Relaxed structures: Fm-3m NbN(100) on P63/mmc Er(10-11)

12 cells of NbN(100) on 5 of Er(10-11), with [05-1] along [4-51-3]; the film is strained by +1.5% and −4.5% in the plane and +0.8% along its normal. The learned potential PET-MAD placed the film on the substrate, for up to three pairs of terminations. DFT then relaxed up to 6 Å on each side of the interface, with the rest of the substrate held and the rest of the film rigid, and the same atoms of each slab alone.

The interface (50 Er, 72 N and 72 Nb atoms), relaxed in r2SCAN+rVV10:
194
Lattice="-8.9212 -6.3231 0 8.9212 -6.3231 0 0 0 38.4" pbc="T T F"
Er 0.004 -11.631 6.595
Er -5.348 -5.308 6.595
Er -1.78 -5.308 6.595
Er 1.789 -5.308 6.595
Er 5.357 -5.308 6.595
Er -3.57 -8.241 7.033
Er -0.002 -8.241 7.033
Er 3.567 -8.241 7.033
Er -1.786 -1.918 7.033
Er 1.783 -1.918 7.033
Er -1.783 -10.152 9.242
Er 1.785 -10.152 9.242
Er -3.567 -3.829 9.242
Er 0.001 -3.829 9.242
Er 3.57 -3.829 9.242
Er -5.354 -6.756 9.712
Er -1.786 -6.756 9.712
Er 1.783 -6.756 9.712
Er 5.351 -6.756 9.712
Er -0.001 -0.433 9.712
Er -3.568 -8.644 12.08
Er 0 -8.644 12.08
Er 3.568 -8.644 12.08
Er -1.784 -2.321 12.08
Er 1.784 -2.321 12.08
Er -7.137 -5.231 12.529
Er -3.568 -5.231 12.529
Er 0 -5.231 12.529
Er 3.569 -5.231 12.529
Er 7.137 -5.231 12.529
Er -1.784 -7.036 14.733
Er -5.347 -7.112 14.831
Er 1.777 -7.112 14.83
Er 5.301 -7.101 14.775
Er 0.052 -0.777 14.775
Er -3.561 -10.006 15.118
Er -0.009 -10.007 15.117
Er 3.538 -10.075 15.156
Er 1.813 -3.753 15.155
Er -1.785 -3.685 15.227
Er 7.136 -5.643 17.337
Er -7.261 -5.534 17.639
Er 3.69 -5.535 17.641
Er -3.65 -5.539 17.696
Er 0.074 -5.538 17.693
Er -1.784 -8.349 17.838
Er -5.008 -8.553 17.939
Er 1.439 -8.551 17.937
Er 4.83 -8.595 17.95
Er 0.521 -2.268 17.946
N -1.785 -5.858 19.142
N 7.138 -5.463 19.518
N -4.665 -5.515 19.903
N 1.1 -5.52 19.899
N 1.247 -11.758 19.958
N 4.107 -5.435 19.96
N -1.78 -2.271 20.003
N -1.784 -8.687 20.095
N -4.794 -8.67 20.212
N 1.226 -8.669 20.209
N 4.262 -8.604 20.187
N 1.098 -2.275 20.184
Nb -3.208 -10.349 20.272
Nb -0.36 -10.349 20.271
Nb 2.865 -10.303 20.329
Nb -3.198 -7.008 20.343
Nb -0.37 -7.006 20.342
Nb 5.746 -6.901 20.306
Nb 2.486 -3.982 20.329
Nb -0.39 -0.577 20.305
Nb -6.246 -6.99 20.376
Nb 2.68 -6.991 20.377
Nb -3.112 -3.987 20.354
Nb -0.439 -3.982 20.355
Nb 1.174 -11.796 22.284
Nb 4.095 -8.657 22.344
Nb -1.782 -8.623 22.321
Nb -4.676 -5.492 22.314
Nb 1.11 -5.495 22.315
Nb 4.183 -5.474 22.285
Nb -1.782 -2.269 22.317
Nb 1.264 -2.334 22.345
Nb -4.857 -8.7 22.353
Nb 1.291 -8.7 22.352
Nb 7.138 -5.503 22.387
N 2.695 -10.303 22.524
N -3.276 -10.198 22.487
N -0.29 -10.199 22.486
N -3.317 -7.147 22.546
N -0.249 -7.148 22.547
N 5.609 -7.088 22.53
Nb -1.782 -5.543 22.471
N 2.662 -3.983 22.523
N -3.261 -3.868 22.538
N -0.302 -3.868 22.538
N -0.252 -0.764 22.529
N -6.228 -7.025 22.562
N 2.665 -7.028 22.563
N 1.16 -11.764 24.579
N -1.782 -8.538 24.613
N 7.139 -5.585 24.617
N -4.686 -5.455 24.584
N 1.122 -5.455 24.584
N 4.197 -5.443 24.58
N -1.782 -2.183 24.604
N -4.805 -8.742 24.653
N 1.24 -8.742 24.653
N 4.135 -8.707 24.657
N -1.782 -5.604 24.689
N 1.223 -2.383 24.656
Nb 2.705 -10.349 24.842
Nb -3.141 -10.205 24.843
Nb -0.423 -10.204 24.843
Nb -3.395 -7.115 24.848
Nb -0.169 -7.114 24.849
Nb 5.54 -7.067 24.845
Nb -6.233 -7.036 24.845
Nb 2.668 -7.037 24.845
Nb 2.652 -4.026 24.841
Nb -3.127 -3.856 24.845
Nb -0.436 -3.855 24.845
Nb -0.183 -0.742 24.844
N -3.269 -10.284 26.958
N -0.295 -10.284 26.958
N 2.679 -10.284 26.958
Nb -4.756 -8.703 26.958
Nb -1.782 -8.703 26.958
Nb 1.192 -8.703 26.958
Nb 4.166 -8.703 26.958
N -6.242 -7.122 26.958
N -3.269 -7.122 26.958
N -0.295 -7.122 26.958
N 2.679 -7.122 26.958
N 5.652 -7.122 26.958
Nb -7.729 -5.541 26.958
Nb -4.756 -5.541 26.958
Nb -1.782 -5.541 26.958
Nb 1.192 -5.541 26.958
Nb 4.166 -5.541 26.958
Nb 7.139 -5.541 26.958
N -3.269 -3.961 26.958
N -0.295 -3.961 26.958
N 2.679 -3.961 26.958
Nb -1.782 -2.38 26.958
Nb 1.192 -2.38 26.958
N -0.295 -0.799 26.958
N -4.754 -8.702 29.131
N -1.781 -8.702 29.131
N 1.193 -8.702 29.131
N 4.167 -8.702 29.131
N -7.728 -5.541 29.131
N -4.754 -5.54 29.131
N -1.781 -5.54 29.131
N 1.193 -5.54 29.131
N 4.167 -5.541 29.131
N 7.141 -5.54 29.131
N -1.781 -2.379 29.131
N 1.193 -2.379 29.131
Nb -3.268 -10.282 29.337
Nb -0.294 -10.282 29.337
Nb 2.68 -10.282 29.337
Nb -6.242 -7.121 29.337
Nb -3.268 -7.121 29.337
Nb -0.294 -7.121 29.337
Nb 2.68 -7.121 29.337
Nb 5.653 -7.121 29.337
Nb -3.268 -3.959 29.337
Nb -0.294 -3.959 29.337
Nb 2.68 -3.959 29.337
Nb -0.294 -0.798 29.337
Nb -4.748 -8.707 31.269
Nb -1.774 -8.707 31.269
Nb 1.2 -8.707 31.269
Nb 4.173 -8.707 31.269
Nb -7.721 -5.545 31.269
Nb -4.748 -5.545 31.269
Nb -1.774 -5.545 31.269
Nb 1.2 -5.545 31.269
Nb 4.173 -5.545 31.269
Nb 7.147 -5.545 31.269
Nb -1.774 -2.384 31.269
Nb 1.2 -2.384 31.269
N -3.261 -10.287 31.55
N -0.287 -10.287 31.55
N 2.687 -10.287 31.55
N -6.234 -7.125 31.55
N -3.261 -7.125 31.55
N -0.287 -7.125 31.55
N 2.687 -7.125 31.55
N 5.661 -7.125 31.55
N -3.261 -3.963 31.55
N -0.287 -3.964 31.55
N 2.687 -3.963 31.55
N -0.287 -0.802 31.55

The strained slab of Fm-3m NbN(100) alone (72 N and 72 Nb atoms), relaxed in r2SCAN+rVV10:
144
Lattice="-8.9212 -6.3231 0 8.9212 -6.3231 0 0 0 25.6" pbc="T T F"
N -1.73 -11.214 6.992
N 1.245 -11.214 6.992
N -4.703 -8.052 6.983
N -1.729 -8.052 6.983
N 1.244 -8.051 6.983
N 4.218 -8.052 6.983
N -4.704 -4.89 6.993
N -1.73 -4.89 6.992
N 1.244 -4.891 6.992
N 4.218 -4.89 6.993
N -1.73 -1.729 6.984
N 1.244 -1.728 6.983
Nb -3.216 -9.627 7.341
Nb -0.243 -9.629 7.342
Nb 2.73 -9.627 7.342
Nb -6.19 -6.473 7.341
Nb -3.217 -6.473 7.342
Nb -0.243 -6.473 7.341
Nb 2.732 -6.473 7.342
Nb 5.704 -6.473 7.342
Nb 8.678 -6.473 7.342
Nb -3.216 -3.306 7.341
Nb -0.242 -3.305 7.342
Nb 2.73 -3.305 7.342
Nb -1.729 -11.277 9.315
Nb 1.243 -11.277 9.315
Nb -4.704 -8.115 9.313
Nb -1.73 -8.116 9.313
Nb 1.245 -8.117 9.313
Nb 4.217 -8.115 9.313
Nb -4.702 -4.955 9.315
Nb -1.729 -4.954 9.315
Nb 1.244 -4.953 9.315
Nb 4.219 -4.955 9.315
Nb -1.73 -1.793 9.313
Nb 1.245 -1.794 9.313
N -3.217 -9.696 9.489
N -0.243 -9.695 9.49
N 2.732 -9.697 9.49
N -6.191 -6.535 9.489
N -3.216 -6.536 9.49
N -0.242 -6.536 9.489
N 2.73 -6.535 9.49
N 5.705 -6.536 9.49
N -3.217 -3.373 9.489
N -0.243 -3.373 9.49
N 2.732 -3.374 9.49
N -0.242 -0.213 9.489
N -1.73 -11.214 11.53
N 1.244 -11.215 11.53
N -4.703 -8.053 11.527
N -1.729 -8.054 11.527
N 1.244 -8.053 11.527
N 4.218 -8.053 11.527
N -4.703 -4.892 11.53
N -1.729 -4.892 11.53
N 1.244 -4.891 11.53
N 4.218 -4.892 11.53
N -1.73 -1.73 11.527
N 1.244 -1.731 11.527
Nb -3.217 -9.604 11.857
Nb -0.243 -9.604 11.857
Nb 2.731 -9.604 11.857
Nb -6.19 -6.443 11.857
Nb -3.216 -6.443 11.857
Nb -0.242 -6.443 11.857
Nb 2.731 -6.443 11.857
Nb 5.705 -6.443 11.857
Nb 8.678 -6.443 11.857
Nb -3.216 -3.281 11.857
Nb -0.243 -3.281 11.857
Nb 2.731 -3.281 11.857
Nb 1.247 -11.632 13.91
N -3.214 -10.051 13.91
N -0.24 -10.051 13.91
N 2.734 -10.051 13.91
Nb -4.701 -8.47 13.91
Nb -1.727 -8.47 13.91
Nb 1.247 -8.47 13.91
Nb 4.221 -8.47 13.91
N -6.188 -6.889 13.91
N -3.214 -6.889 13.91
N -0.24 -6.889 13.91
N 2.734 -6.889 13.91
N 5.707 -6.889 13.91
Nb -4.701 -5.309 13.91
Nb -1.727 -5.309 13.91
Nb 1.247 -5.309 13.91
Nb 4.221 -5.309 13.91
Nb 7.194 -5.309 13.91
N -3.214 -3.728 13.91
N -0.24 -3.728 13.91
N 2.734 -3.728 13.91
Nb -1.727 -2.147 13.91
Nb 1.247 -2.147 13.91
N -0.24 -0.566 13.91
N 1.248 -11.631 16.083
N -4.7 -8.469 16.083
N -1.726 -8.469 16.083
N 1.248 -8.469 16.083
N 4.222 -8.469 16.083
N -4.7 -5.308 16.083
N -1.726 -5.308 16.083
N 1.248 -5.308 16.083
N 4.222 -5.308 16.083
N 7.195 -5.308 16.083
N -1.726 -2.146 16.083
N 1.248 -2.146 16.083
Nb -3.213 -10.05 16.289
Nb -0.239 -10.05 16.289
Nb 2.734 -10.05 16.289
Nb -6.187 -6.888 16.289
Nb -3.213 -6.888 16.289
Nb -0.239 -6.888 16.289
Nb 2.734 -6.888 16.289
Nb 5.708 -6.888 16.289
Nb -3.213 -3.726 16.289
Nb -0.239 -3.726 16.289
Nb 2.734 -3.726 16.289
Nb -0.239 -0.565 16.289
Nb 1.254 -11.636 18.221
Nb -4.693 -8.474 18.221
Nb -1.719 -8.474 18.221
Nb 1.254 -8.474 18.221
Nb 4.228 -8.474 18.221
Nb -4.693 -5.312 18.221
Nb -1.719 -5.313 18.221
Nb 1.254 -5.312 18.221
Nb 4.228 -5.312 18.221
Nb 7.202 -5.313 18.221
Nb -1.719 -2.151 18.221
Nb 1.254 -2.151 18.221
N -3.206 -10.054 18.502
N -0.232 -10.054 18.502
N 2.742 -10.054 18.502
N -6.179 -6.892 18.502
N -3.206 -6.892 18.502
N -0.232 -6.892 18.502
N 2.742 -6.892 18.502
N 5.715 -6.892 18.502
N -3.206 -3.731 18.502
N -0.232 -3.731 18.502
N 2.742 -3.731 18.502
N -0.232 -0.569 18.502
